Relaxed point defects in HfPb2O6 (P42/mnm)

Each is one defect in a periodic cell, named by the atoms that it adds and removes. Nearby atoms may have rearranged, and its site needn't be the most stable one. Unless it was free, the lattice is the bulk crystal's, which may come from another functional.

One O vacancy (Hf8O47Pb16, charge +2), loosely relaxed in r2SCAN:
71
Lattice="9.8572 0 0 0 9.8572 0 0 0 10.0462" pbc="T T T"
O 6.424 1.437 0.001
O 3.402 3.395 0.001
O 8.345 3.502 0.001
Hf 4.925 4.925 0.001
Hf 9.846 4.936 0
O 1.435 6.425 0
O 6.37 6.369 0.001
O 3.502 8.345 0.001
O 8.289 8.288 0.001
Hf 9.643 9.643 0.001
Hf 4.937 9.844 0.001
O 9.011 0.994 1.544
O 0.997 9.014 1.544
O 3.916 0.939 1.576
O 0.943 3.917 1.577
O 5.815 3.961 1.617
O 3.961 5.814 1.616
O 8.917 5.85 1.611
O 5.852 8.916 1.612
Pb 7.398 2.471 1.662
Pb 7.322 7.321 1.707
Pb 2.472 7.397 1.661
Pb 2.589 2.588 1.795
Pb 0.021 0.019 3.345
O 1.551 1.547 3.381
O 6.459 1.514 3.396
O 8.333 3.396 3.411
Pb 9.848 4.928 3.368
Pb 4.96 4.959 3.385
O 1.514 6.461 3.395
O 3.395 8.332 3.411
O 8.349 8.344 3.356
Pb 4.927 9.848 3.368
O 3.443 3.441 3.503
O 6.47 6.469 3.464
O 3.92 0.984 5.024
O 8.883 1 5.022
Hf 2.44 2.438 5.025
Hf 7.387 2.454 5.023
O 0.987 3.92 5.023
O 5.951 3.941 5.025
O 3.941 5.951 5.023
O 8.886 5.959 5.025
Hf 2.453 7.388 5.024
Hf 7.468 7.465 5.023
O 1 8.883 5.026
O 5.96 8.884 5.023
O 3.443 3.441 6.545
O 8.334 3.395 6.637
O 6.47 6.47 6.584
O 3.397 8.331 6.638
Pb 0.019 0.022 6.702
O 6.461 1.514 6.653
O 1.547 1.551 6.669
Pb 9.85 4.926 6.679
Pb 4.959 4.96 6.663
O 1.515 6.459 6.653
O 8.345 8.348 6.692
Pb 4.93 9.847 6.679
Pb 2.59 2.589 8.253
Pb 7.323 7.321 8.341
Pb 7.397 2.473 8.386
O 5.815 3.962 8.432
O 3.96 5.814 8.432
O 8.917 5.85 8.435
Pb 2.471 7.398 8.387
O 5.852 8.916 8.437
O 3.918 0.94 8.47
O 9.012 0.996 8.503
O 0.942 3.916 8.473
O 0.994 9.012 8.503

One O vacancy (Hf8O47Pb16, charge +1, atomic moments summing to 0.8 μB), loosely relaxed in r2SCAN:
71
Lattice="9.8572 0 0 0 9.8572 0 0 0 10.0462" pbc="T T T"
O 6.45 1.431 0.001
O 3.441 3.44 0.001
O 8.343 3.516 0.001
Hf 4.923 4.923 0.001
Hf 9.844 4.954 0
O 6.375 6.375 0.001
O 1.43 6.45 0
O 3.517 8.343 0
O 8.312 8.311 0.001
Hf 9.667 9.666 0.001
Hf 4.955 9.843 0.002
O 9.027 1.01 1.548
O 1.014 9.028 1.547
O 3.966 0.898 1.59
O 0.902 3.971 1.587
O 5.847 3.982 1.615
O 3.984 5.846 1.615
O 8.9 5.875 1.615
O 5.876 8.901 1.617
Pb 2.505 2.506 1.724
Pb 7.409 2.481 1.663
Pb 7.317 7.319 1.707
Pb 2.484 7.409 1.661
Pb 0.016 0.012 3.354
O 1.535 1.52 3.439
O 6.475 1.513 3.388
O 3.415 3.409 3.434
O 8.331 3.402 3.424
Pb 4.934 4.932 3.375
Pb 9.848 4.937 3.364
O 1.515 6.476 3.385
O 3.405 8.328 3.425
O 8.346 8.338 3.364
Pb 4.932 9.851 3.366
O 6.453 6.45 3.474
O 3.951 1.008 5.029
O 8.848 0.977 5.022
Hf 7.384 2.449 5.023
Hf 2.474 2.473 5.025
O 5.911 3.908 5.024
O 1.009 3.951 5.019
O 3.908 5.911 5.023
O 8.888 5.961 5.026
Hf 2.45 7.383 5.024
Hf 7.448 7.447 5.023
O 0.978 8.847 5.026
O 5.962 8.887 5.023
O 1.52 1.534 6.611
O 3.411 3.415 6.614
O 8.329 3.404 6.623
O 6.451 6.453 6.574
O 3.403 8.33 6.624
Pb 0.013 0.016 6.694
O 6.475 1.514 6.662
Pb 4.932 4.933 6.673
Pb 9.853 4.931 6.682
O 1.514 6.474 6.661
O 8.339 8.345 6.683
Pb 4.938 9.847 6.684
Pb 2.507 2.505 8.323
Pb 7.32 7.317 8.341
Pb 7.409 2.483 8.385
O 5.847 3.984 8.432
O 3.981 5.846 8.432
O 8.902 5.875 8.431
Pb 2.482 7.409 8.386
O 5.876 8.9 8.432
O 3.971 0.901 8.461
O 9.028 1.013 8.501
O 0.899 3.964 8.459
O 1.011 9.027 8.5

One Hf vacancy (Hf7O48Pb16, charge -4), loosely relaxed in r2SCAN:
71
Lattice="9.8572 0 0 0 9.8572 0 0 0 10.0462" pbc="T T T"
Hf 4.929 0.003 0
O 6.333 1.513 0
O 3.485 3.486 0
Hf 0.001 4.931 0
Hf 4.93 4.932 0
O 1.51 6.334 0.001
O 6.374 6.378 0
O 3.525 8.351 0.001
O 8.36 8.356 0.001
O 4.001 0.922 1.624
Pb 2.409 2.409 1.626
O 0.922 4.002 1.624
O 5.887 3.976 1.606
O 3.974 5.887 1.606
O 8.936 5.857 1.623
Pb 7.451 7.451 1.63
O 5.86 8.939 1.623
O 8.873 0.994 1.737
Pb 7.431 2.43 1.664
Pb 2.429 7.431 1.665
O 0.982 8.865 1.737
Pb 0 0.002 3.292
Pb 4.931 4.929 3.346
Pb 4.932 0.001 3.361
O 3.403 3.404 3.373
Pb 0.001 4.929 3.361
O 6.455 6.456 3.373
O 1.554 1.557 3.453
O 6.39 1.566 3.455
O 8.292 3.47 3.456
O 1.564 6.391 3.458
O 3.467 8.297 3.456
O 8.3 8.308 3.456
O 3.924 0.996 5.021
O 8.861 0.999 5.022
Hf 2.478 2.479 5.023
Hf 7.409 2.451 5.023
O 0.995 3.926 5.024
O 5.916 3.945 5.024
O 3.944 5.918 5.022
O 8.863 5.935 5.022
Hf 2.45 7.41 5.022
Hf 7.378 7.38 5.023
O 0.998 8.862 5.024
O 5.932 8.864 5.025
O 1.556 1.555 6.593
O 6.389 1.566 6.587
O 8.296 3.469 6.588
O 1.566 6.392 6.59
O 3.467 8.295 6.591
O 8.306 8.303 6.591
Pb 4.927 0.003 6.685
O 3.403 3.405 6.672
Pb 0 4.932 6.685
Pb 4.929 4.932 6.7
O 6.455 6.457 6.674
Pb 0 0.004 6.755
O 8.862 0.984 8.31
O 0.985 8.868 8.309
O 3.999 0.924 8.422
Pb 2.409 2.413 8.418
Pb 7.429 2.431 8.38
O 0.922 4.004 8.422
O 5.885 3.975 8.44
O 3.973 5.886 8.439
O 8.936 5.86 8.422
Pb 2.429 7.431 8.384
Pb 7.45 7.454 8.417
O 5.856 8.939 8.423
O 1.499 1.505 10.044
O 8.349 3.526 10.044

One Hf vacancy (Hf7O48Pb16, charge -3, atomic moments summing to 0.8 μB), loosely relaxed in r2SCAN:
71
Lattice="9.8572 0 0 0 9.8572 0 0 0 10.0462" pbc="T T T"
Hf 4.93 0.003 0
O 1.476 1.478 -0.001
O 6.336 1.511 -0.001
O 3.474 3.476 0
Hf 0.002 4.931 -0.001
Hf 4.928 4.931 0
O 1.508 6.337 0.001
O 6.383 6.386 0
O 3.523 8.353 0.001
O 8.383 8.384 0.001
O 3.991 0.921 1.617
Pb 2.422 2.421 1.639
O 0.92 3.991 1.619
O 5.882 3.98 1.605
O 3.979 5.882 1.606
O 8.939 5.87 1.617
Pb 7.438 7.438 1.64
O 5.87 8.941 1.618
O 8.882 0.982 1.707
Pb 7.422 2.438 1.659
Pb 2.439 7.421 1.66
O 0.977 8.878 1.706
Pb 0 0.001 3.299
Pb 4.931 4.928 3.349
Pb 4.931 0.002 3.36
O 1.549 1.551 3.444
O 6.402 1.56 3.445
O 3.402 3.404 3.381
O 8.299 3.459 3.446
Pb 0.001 4.93 3.361
O 1.558 6.403 3.447
O 6.456 6.457 3.38
O 3.457 8.303 3.447
O 8.307 8.311 3.445
O 3.925 0.996 5.022
O 8.861 0.998 5.023
Hf 2.476 2.478 5.023
Hf 7.407 2.453 5.023
O 0.994 3.926 5.024
O 5.918 3.943 5.025
O 3.941 5.92 5.021
O 8.863 5.934 5.023
Hf 2.451 7.409 5.023
Hf 7.382 7.383 5.023
O 0.997 8.863 5.023
O 5.932 8.865 5.024
O 1.55 1.551 6.602
O 6.401 1.559 6.599
O 8.302 3.458 6.599
O 1.559 6.403 6.601
O 3.457 8.301 6.601
O 8.309 8.309 6.601
Pb 0 0.002 6.747
Pb 4.928 0.002 6.685
O 3.402 3.404 6.665
Pb 0.001 4.932 6.686
Pb 4.926 4.932 6.697
O 6.455 6.457 6.666
O 8.875 0.978 8.34
O 0.977 8.88 8.339
O 3.99 0.921 8.428
Pb 2.421 2.423 8.406
Pb 7.419 2.441 8.385
O 0.919 3.992 8.429
O 5.88 3.981 8.44
O 3.977 5.883 8.44
O 8.939 5.871 8.428
Pb 2.436 7.424 8.387
Pb 7.437 7.44 8.406
O 5.869 8.941 8.429
O 8.351 3.524 10.045

One Pb vacancy (Hf8O48Pb15, charge -4), loosely relaxed in r2SCAN:
71
Lattice="9.8572 0 0 0 9.8572 0 0 0 10.0462" pbc="T T T"
O 3.45 3.455 0.032
Hf 4.928 4.93 0.018
O 6.405 6.407 0.033
Hf 0 0.002 0.112
O 8.832 1.031 1.402
O 1.027 8.831 1.402
O 3.994 0.919 1.591
O 0.918 3.994 1.593
O 5.877 3.981 1.604
O 3.98 5.88 1.605
O 8.941 5.866 1.59
O 5.862 8.938 1.592
Pb 2.414 2.413 1.691
Pb 7.404 2.456 1.653
Pb 2.454 7.406 1.651
Pb 7.444 7.445 1.69
Pb 4.929 0.001 3.35
O 1.588 1.589 3.394
O 6.397 1.567 3.415
O 3.433 3.436 3.407
O 8.29 3.463 3.415
Pb -0.001 4.931 3.35
Pb 4.93 4.93 3.399
O 1.568 6.398 3.414
O 6.425 6.423 3.408
O 3.46 8.292 3.414
O 8.268 8.272 3.392
O 3.914 0.966 5.021
Hf 2.396 2.398 4.968
Hf 7.434 2.425 5.016
O 0.963 3.913 5.022
O 8.895 5.949 5.021
Hf 2.422 7.436 5.016
Hf 7.462 7.464 4.967
O 5.945 8.895 5.022
O 5.925 3.932 5.053
O 3.931 5.929 5.053
O 8.774 1.083 5.242
O 1.081 8.775 5.242
Pb 0.001 0.001 6.62
O 1.557 1.554 6.644
O 3.406 3.408 6.636
O 6.452 6.451 6.636
O 8.303 8.303 6.646
Pb 4.927 0.002 6.681
O 6.348 1.605 6.655
O 8.253 3.511 6.654
Pb 4.928 4.93 6.69
Pb 9.856 4.931 6.681
O 1.605 6.348 6.654
O 3.509 8.256 6.654
O 3.954 0.902 8.431
O 8.933 0.929 8.411
Pb 7.416 2.444 8.373
Pb 2.48 2.481 8.369
O 0.898 3.954 8.43
O 8.958 5.906 8.431
Pb 2.441 7.418 8.373
Pb 7.378 7.379 8.37
O 0.925 8.933 8.413
O 5.904 8.96 8.43
O 5.864 3.994 8.466
O 3.993 5.867 8.464
Hf 4.93 0.001 10.033
O 1.487 1.489 10.006
O 6.312 1.527 10.006
O 8.33 3.549 10.006
Hf 0.001 4.93 10.033
O 1.528 6.31 10.005
O 3.547 8.333 10.005
O 8.368 8.374 10.007

One Pb vacancy (Hf8O48Pb15, charge -3, atomic moments summing to 0.9 μB), loosely relaxed in r2SCAN:
71
Lattice="9.8572 0 0 0 9.8572 0 0 0 10.0462" pbc="T T T"
O 3.453 3.457 0.026
Hf 4.928 4.93 0.011
O 6.402 6.405 0.027
Hf 9.854 0.006 0.09
O 8.834 1.027 1.405
O 1.021 8.837 1.408
O 3.994 0.921 1.595
O 0.921 3.994 1.597
O 5.87 3.988 1.61
O 3.987 5.873 1.61
O 8.938 5.866 1.595
O 5.863 8.935 1.597
Pb 2.42 2.421 1.673
Pb 7.392 2.468 1.66
Pb 2.466 7.393 1.657
Pb 7.438 7.437 1.672
Pb 4.93 0.002 3.354
O 1.593 1.591 3.395
O 6.403 1.566 3.414
O 3.424 3.427 3.411
O 8.292 3.458 3.415
Pb 0 4.93 3.353
Pb 4.929 4.93 3.391
O 1.566 6.404 3.413
O 6.434 6.435 3.412
O 3.455 8.294 3.413
O 8.267 8.268 3.394
O 3.914 0.969 5.022
Hf 2.403 2.404 4.99
Hf 7.421 2.438 5.009
O 0.969 3.915 5.023
O 5.921 3.936 5.044
O 3.936 5.923 5.046
O 8.892 5.946 5.022
Hf 2.441 7.417 5.007
Hf 7.456 7.456 4.99
O 5.944 8.889 5.024
O 8.782 1.075 5.22
O 1.074 8.782 5.22
Pb 9.855 0.004 6.637
O 1.55 1.548 6.647
O 6.366 1.597 6.645
O 3.407 3.408 6.641
O 8.262 3.493 6.645
O 1.592 6.37 6.643
O 6.451 6.45 6.641
O 3.486 8.269 6.642
O 8.31 8.309 6.649
Pb 4.93 0.003 6.68
Pb 4.93 4.928 6.694
Pb 9.856 4.929 6.681
O 3.959 0.904 8.43
O 8.927 0.933 8.412
Pb 7.413 2.448 8.374
Pb 2.477 2.479 8.373
O 0.901 3.959 8.431
O 8.956 5.901 8.43
Pb 2.445 7.414 8.374
Pb 7.379 7.38 8.375
O 0.929 8.929 8.411
O 5.899 8.957 8.43
O 5.866 3.992 8.462
O 3.991 5.87 8.46
Hf 4.931 0.001 10.036
O 1.485 1.483 10.008
O 6.323 1.524 10.016
O 8.334 3.538 10.016
Hf 0.001 4.929 10.036
O 1.521 6.326 10.015
O 3.532 8.34 10.016
O 8.374 8.377 10.009

One interstitial O atom (Hf8O49Pb16, charge -2), loosely relaxed in r2SCAN:
73
Lattice="9.8572 0 0 0 9.8572 0 0 0 10.0462" pbc="T T T"
Hf 4.613 0.067 0.002
Hf 0.315 0.296 0
O 2.453 0.741 0.018
O 8.19 3.53 0
Hf 4.973 4.949 -0.001
O 6.425 6.404 0
O 8.498 8.475 -0.001
O 8.96 0.927 1.607
Pb 2.473 2.443 1.63
O 5.85 3.96 1.62
O 3.986 5.826 1.619
O 8.958 5.812 1.561
Pb 7.479 7.455 1.611
O 0.948 8.934 1.609
O 5.835 8.931 1.566
Pb 7.328 2.373 1.656
Pb 2.399 7.304 1.655
O 4.208 1.107 1.763
O 1.114 4.158 1.757
O 1.549 1.526 3.384
O 8.344 3.375 3.36
Pb 4.946 4.918 3.353
Pb 9.839 4.96 3.357
O 6.487 6.458 3.362
O 3.398 8.323 3.358
Pb 0.014 9.846 3.355
Pb 4.984 9.818 3.361
O 6.545 1.467 3.482
O 3.424 3.404 3.456
O 1.493 6.516 3.478
O 8.344 8.325 3.454
O 3.931 0.942 5.021
O 8.946 1.032 5.024
Hf 2.482 2.464 5.024
Hf 7.483 2.5 5.023
O 0.962 3.909 5.023
O 5.997 3.962 5.023
O 8.798 5.869 5.02
O 3.993 5.972 5.021
Hf 7.357 7.338 5.022
Hf 2.53 7.452 5.021
O 5.887 8.774 5.025
O 1.058 8.917 5.022
O 6.54 1.468 6.565
O 3.425 3.403 6.59
O 1.492 6.519 6.565
O 8.35 8.319 6.592
O 1.551 1.524 6.66
O 8.345 3.376 6.686
Pb 4.945 4.918 6.69
Pb 9.838 4.964 6.685
O 6.486 6.459 6.683
O 3.399 8.319 6.683
Pb 0.016 9.844 6.691
Pb 4.979 9.82 6.687
O 4.178 1.089 8.287
O 1.121 4.175 8.283
O 8.957 0.921 8.434
Pb 2.463 2.447 8.415
Pb 7.332 2.374 8.389
O 5.849 3.959 8.426
O 3.989 5.829 8.424
Pb 2.401 7.305 8.388
Pb 7.474 7.458 8.435
O 0.959 8.942 8.439
O 8.953 5.814 8.481
O 5.833 8.936 8.481
O 6.335 1.415 10.044
O 0.755 2.422 10.032
O 3.485 3.473 10.044
Hf 0.087 4.591 10.043
O 1.439 6.312 10.044
O 3.55 8.172 10.045

One interstitial O atom (Hf8O49Pb16, charge -1, atomic moments summing to 0.9 μB), loosely relaxed in r2SCAN:
73
Lattice="9.8572 0 0 0 9.8572 0 0 0 10.0462" pbc="T T T"
O 6.384 1.449 0
O 0.773 2.248 0.05
O 3.466 3.445 -0.001
O 8.344 3.459 0.002
Hf 0.087 4.744 0.005
Hf 4.965 4.942 -0.001
O 1.48 6.352 -0.001
O 6.422 6.403 0
O 8.469 8.452 -0.001
O 8.901 0.871 1.629
O 5.868 3.963 1.605
O 3.994 5.842 1.607
O 8.958 5.842 1.564
Pb 7.462 7.445 1.627
O 0.923 8.895 1.625
O 5.86 8.944 1.563
O 4.141 1.064 1.71
Pb 7.368 2.4 1.668
Pb 2.476 2.466 1.668
O 1.096 4.157 1.729
Pb 2.431 7.338 1.667
O 1.544 1.529 3.385
O 8.358 3.388 3.367
Pb 4.956 4.922 3.354
Pb 9.853 4.965 3.367
O 6.481 6.457 3.361
O 3.414 8.332 3.368
Pb 0.009 9.835 3.363
Pb 4.975 9.84 3.357
O 6.515 1.498 3.47
O 3.434 3.409 3.455
O 1.512 6.507 3.471
O 8.34 8.313 3.455
O 3.931 0.957 5.02
O 8.935 1.029 5.022
Hf 2.483 2.466 5.024
Hf 7.471 2.5 5.022
O 0.975 3.909 5.024
O 5.998 3.969 5.025
O 8.811 5.876 5.027
O 3.999 5.972 5.02
Hf 7.359 7.343 5.022
Hf 2.531 7.438 5.023
O 5.893 8.792 5.019
O 1.058 8.908 5.023
O 6.529 1.489 6.574
O 3.431 3.412 6.59
O 1.521 6.493 6.574
O 8.335 8.318 6.59
O 1.553 1.519 6.661
O 8.354 3.391 6.677
Pb 4.951 4.925 6.691
Pb 0 4.958 6.686
O 6.481 6.457 6.684
O 3.411 8.335 6.678
Pb 0.009 9.837 6.681
Pb 4.98 9.838 6.68
O 4.178 1.081 8.321
O 1.082 4.122 8.331
O 8.928 0.901 8.418
Pb 7.365 2.404 8.378
Pb 2.483 2.456 8.377
O 5.869 3.967 8.44
O 3.99 5.841 8.438
Pb 2.427 7.339 8.377
Pb 7.465 7.442 8.419
O 0.892 8.866 8.416
O 8.964 5.839 8.484
O 5.863 8.938 8.478
Hf 4.766 0.066 10.039
Hf 0.18 0.157 10.045
O 2.264 0.742 9.992
O 3.486 8.317 10.042

One interstitial Hf atom (Hf9O48Pb16, charge +4), loosely relaxed in r2SCAN:
73
Lattice="9.8572 0 0 0 9.8572 0 0 0 10.0462" pbc="T T T"
O 8.308 3.504 0.023
O 6.428 6.415 0.049
O 1.619 1.295 0.26
O 3.288 8.588 0.299
O 8.889 0.972 1.628
O 4.162 1.115 1.595
O 5.761 3.949 1.6
O 0.968 4.128 1.603
O 3.825 5.546 1.608
O 9.014 5.927 1.599
O 0.768 8.811 1.605
O 5.88 8.901 1.632
Hf 2.431 0.108 1.747
Pb 7.33 2.492 1.669
Pb 2.779 3.116 1.657
Pb 2.276 6.972 1.658
Pb 7.47 7.401 1.672
O 1.706 1.377 3.197
O 3.199 8.539 3.163
Pb 9.606 0.08 3.437
O 8.25 3.446 3.385
Pb 9.774 4.911 3.392
Pb 5.036 4.973 3.405
O 6.514 6.46 3.375
Pb 5.161 9.797 3.434
O 6.567 1.506 3.454
O 1.482 6.417 3.502
O 8.208 8.373 3.461
O 3.492 3.439 3.558
O 3.97 6.084 4.947
O 3.947 0.925 4.952
Hf 2.448 2.372 5.019
O 0.96 3.808 4.957
Hf 2.445 7.488 5.016
O 0.958 8.933 4.95
O 8.924 1.142 5.104
Hf 7.386 2.564 5.079
O 5.911 3.983 5.076
O 8.878 5.908 5.06
Hf 7.383 7.311 5.084
O 5.859 8.743 5.104
O 1.587 1.423 6.644
O 6.451 1.535 6.63
O 3.343 3.376 6.6
O 8.356 3.467 6.647
O 1.576 6.485 6.596
O 8.315 8.341 6.63
O 3.325 8.431 6.644
Pb 4.916 0.036 6.694
Pb 0.113 4.903 6.669
Pb 4.785 4.974 6.666
O 6.417 6.406 6.652
Pb 9.85 9.827 6.69
Pb 7.395 2.539 8.338
Pb 7.377 7.334 8.343
O 8.968 1.052 8.403
Pb 2.425 2.341 8.383
O 5.851 4.03 8.377
O 8.942 5.865 8.393
Pb 2.472 7.512 8.385
O 5.813 8.828 8.413
O 3.983 0.871 8.494
O 0.905 3.862 8.474
O 4.019 6.018 8.477
O 0.913 8.972 8.493
O 3.534 3.469 9.835
O 1.449 6.368 9.904
Hf 9.654 0.047 9.988
O 6.496 1.43 10
Hf 9.774 4.907 9.981
Hf 5.041 4.967 9.955
O 8.284 8.444 10
Hf 5.119 9.83 9.996

One interstitial Hf atom (Hf9O48Pb16, charge +3, atomic moments summing to 0.9 μB), loosely relaxed in r2SCAN:
73
Lattice="9.8572 0 0 0 9.8572 0 0 0 10.0462" pbc="T T T"
O 8.303 3.51 0.023
O 6.43 6.406 0.048
O 1.608 1.268 0.246
O 3.295 8.597 0.294
O 8.885 0.977 1.619
O 4.175 1.092 1.597
O 5.762 3.94 1.596
O 0.952 4.143 1.605
O 3.835 5.547 1.612
O 9.009 5.94 1.595
O 0.766 8.811 1.598
O 5.891 8.889 1.621
Hf 2.432 0.108 1.738
Pb 7.324 2.486 1.668
Pb 2.782 3.123 1.662
Pb 2.266 6.96 1.659
Pb 7.472 7.406 1.668
O 1.711 1.372 3.198
O 3.195 8.536 3.163
Pb 9.613 0.084 3.435
O 8.245 3.443 3.385
Pb 9.766 4.91 3.391
Pb 5.041 4.973 3.409
O 6.523 6.456 3.376
Pb 5.154 9.794 3.43
O 6.569 1.5 3.457
O 1.477 6.406 3.522
O 8.211 8.376 3.463
O 3.507 3.457 3.596
O 3.945 0.929 4.963
Hf 2.453 2.377 5.018
O 0.95 3.796 4.959
O 3.981 6.101 4.954
Hf 2.447 7.489 5.014
O 0.957 8.927 4.956
O 8.919 1.139 5.109
Hf 7.387 2.563 5.079
O 5.924 3.989 5.084
O 8.873 5.907 5.067
Hf 7.385 7.314 5.082
O 5.861 8.743 5.106
O 1.585 1.428 6.647
O 6.453 1.537 6.631
O 3.337 3.383 6.602
O 8.355 3.471 6.644
O 6.414 6.41 6.648
O 1.58 6.485 6.597
O 8.309 8.346 6.63
O 3.318 8.438 6.645
Pb 4.915 0.038 6.693
Pb 0.118 4.902 6.672
Pb 4.783 4.975 6.668
Pb 9.853 9.826 6.689
Pb 7.398 2.544 8.337
Pb 7.374 7.328 8.342
O 8.966 1.057 8.405
Pb 2.428 2.342 8.39
O 5.858 4.032 8.373
O 8.939 5.867 8.392
Pb 2.476 7.517 8.391
O 5.809 8.818 8.409
O 3.988 0.868 8.498
O 0.891 3.857 8.476
O 4.028 6.026 8.48
O 0.907 8.969 8.489
O 3.534 3.486 9.809
O 1.443 6.363 9.889
Hf 9.656 0.05 9.985
O 6.497 1.425 9.992
Hf 9.774 4.909 9.982
Hf 5.036 4.961 9.954
O 8.284 8.447 9.991
Hf 5.12 9.823 9.996

One interstitial Pb atom (Hf8O48Pb17, charge +4), relaxed in r2SCAN:
73
Lattice="9.8572 0 0 0 9.8572 0 0 0 10.0462" pbc="T T T"
O 8.333 3.468 0.023
O 6.423 6.429 0.035
O 1.555 1.421 0.241
O 3.358 8.464 0.253
O 8.878 0.966 1.625
O 4.197 1.144 1.617
O 5.799 3.965 1.597
O 1 4.234 1.608
O 3.86 5.559 1.608
O 8.985 5.919 1.595
O 0.733 8.754 1.618
O 5.894 8.91 1.629
Pb 2.456 0.039 1.743
Pb 7.329 2.49 1.67
Pb 2.706 3.053 1.65
Pb 2.256 6.894 1.653
Pb 7.459 7.396 1.671
O 1.619 1.457 3.211
O 3.285 8.429 3.195
Pb 9.601 0.105 3.435
O 8.266 3.424 3.394
Pb 9.759 4.909 3.398
Pb 5.027 4.97 3.4
O 6.507 6.464 3.388
Pb 5.177 9.78 3.433
O 6.577 1.496 3.455
O 3.476 3.448 3.53
O 1.465 6.412 3.514
O 8.204 8.384 3.458
O 3.938 0.922 4.928
O 0.974 8.942 4.931
Hf 2.464 2.392 5.018
O 0.961 3.816 4.969
O 3.961 6.062 4.963
Hf 2.447 7.478 5.018
O 8.898 1.116 5.128
Hf 7.38 2.555 5.085
O 5.907 3.978 5.068
O 8.873 5.904 5.064
Hf 7.394 7.324 5.087
O 5.878 8.764 5.124
O 1.599 1.433 6.643
O 6.417 1.552 6.632
O 3.36 3.373 6.606
O 8.345 3.468 6.647
O 6.427 6.41 6.648
O 1.559 6.497 6.603
O 8.352 8.328 6.632
O 3.321 8.431 6.645
Pb 4.886 0.052 6.692
Pb 0.11 4.902 6.676
Pb 4.801 4.975 6.674
Pb 0.029 9.818 6.692
Pb 7.385 2.536 8.338
Pb 7.389 7.339 8.341
O 8.94 1.038 8.382
Pb 2.435 2.356 8.39
O 5.856 4.028 8.387
O 8.924 5.859 8.393
Pb 2.476 7.508 8.39
O 5.841 8.842 8.385
O 3.975 0.86 8.516
O 0.901 3.873 8.465
O 4.019 6.005 8.466
O 0.937 9.001 8.517
O 3.521 3.491 9.858
O 1.423 6.366 9.883
Hf 9.635 0.078 9.974
O 6.492 1.42 10.003
Hf 9.757 4.903 9.971
Hf 5.032 4.972 9.963
O 8.284 8.46 10.002
Hf 5.146 9.802 9.976

One interstitial Pb atom (Hf8O48Pb17, charge +2), loosely relaxed in r2SCAN:
73
Lattice="9.8572 0 0 0 9.8572 0 0 0 10.0462" pbc="T T T"
O 3.58 3.442 0.037
O 1.375 6.469 0.014
O 8.349 8.323 0.011
O 6.218 1.56 0.226
O 3.9 0.549 1.642
O 9.144 1.033 1.617
O 0.728 4.112 1.623
O 5.917 4.108 1.607
O 8.738 5.77 1.588
O 3.937 5.893 1.615
Pb 7.363 7.308 1.65
O 5.942 8.856 1.618
O 0.945 8.988 1.59
Pb 1.631 2.126 1.666
Pb 4.595 2.479 1.691
Pb 7.687 2.567 1.666
Pb 2.399 7.428 1.667
O 6.251 1.663 3.197
O 3.534 3.369 3.383
Pb 9.816 5.004 3.384
Pb 4.817 5.153 3.445
O 1.425 6.543 3.397
O 8.311 8.224 3.395
Pb 4.989 9.595 3.413
Pb 9.774 9.706 3.429
O 8.352 3.383 3.487
O 6.354 6.567 3.454
O 3.414 8.17 3.455
O 1.322 1.37 3.785
O 3.952 0.949 4.94
O 8.597 0.875 4.987
Hf 2.469 2.43 5
Hf 7.274 2.456 5.016
O 1.078 3.982 4.976
O 5.904 3.993 4.97
O 3.803 5.891 5.135
O 8.812 5.859 5.058
Hf 2.343 7.375 5.08
Hf 7.412 7.36 5.085
O 0.883 8.793 5.108
O 5.986 8.889 5.111
O 1.49 1.561 6.627
O 6.28 1.622 6.647
O 8.297 3.298 6.601
O 1.433 6.403 6.639
O 6.402 6.431 6.623
O 8.345 8.316 6.625
O 3.33 8.351 6.634
Pb 4.829 0.029 6.691
Pb 9.772 0.111 6.671
O 3.457 3.292 6.654
Pb 9.85 4.791 6.677
Pb 4.93 4.866 6.686
Pb 2.346 7.369 8.333
Pb 7.432 7.374 8.326
O 5.931 8.915 8.349
O 8.655 0.816 8.44
Pb 7.247 2.431 8.395
Pb 2.514 2.454 8.385
O 3.861 5.84 8.359
O 8.853 5.807 8.383
O 0.815 8.836 8.358
O 4.03 0.883 8.535
O 1.006 4.047 8.462
O 5.858 4.055 8.483
O 1.273 1.365 9.648
O 8.414 3.41 9.939
Hf 4.827 5.147 9.948
Hf 9.792 9.739 9.934
Hf 9.836 4.983 9.986
O 6.287 6.512 9.98
O 3.497 8.239 9.992
Hf 4.989 9.586 9.973
